Relaxed crystal structures

KMo2F7 (I4/mmm), relaxed in r2SCAN+U:
{"group": "I4/mmm", "cell": {"a": 4.159, "c": 15.591}, "sites": [["K", "2b", 0, 0, 0.5], ["Mo", "4e", 0, 0, 0.1395], ["F", "2a", 0, 0, 0], ["F", "4e", 0, 0, 0.264], ["F", "8g", 0, 0.5, 0.1187]]}

MoF3 (R-3), relaxed in r2SCAN+U:
{"group": "R-3", "cell": {"a": 5.666, "c": 12.959}, "sites": [["Mo", "6c", 0, 0, 0.3319], ["F", "18f", 0.3571, -0.0023, 0.0771]]}

PdMoF5 (Amm2), relaxed in r2SCAN+U:
{"group": "Amm2", "cell": {"a": 4.118, "b": 4.256, "c": 13.389}, "sites": [["Mo", "2a", 0, 0, 0.1477], ["Pd", "2a", 0, 0, 0.8386], ["F", "2a", 0, 0, -0.0015], ["F", "2a", 0, 0, 0.305], ["F", "2a", 0, 0, 0.6595], ["F", "2b", 0.5, 0, 0.1481], ["F", "2b", 0.5, 0, 0.8293]]}
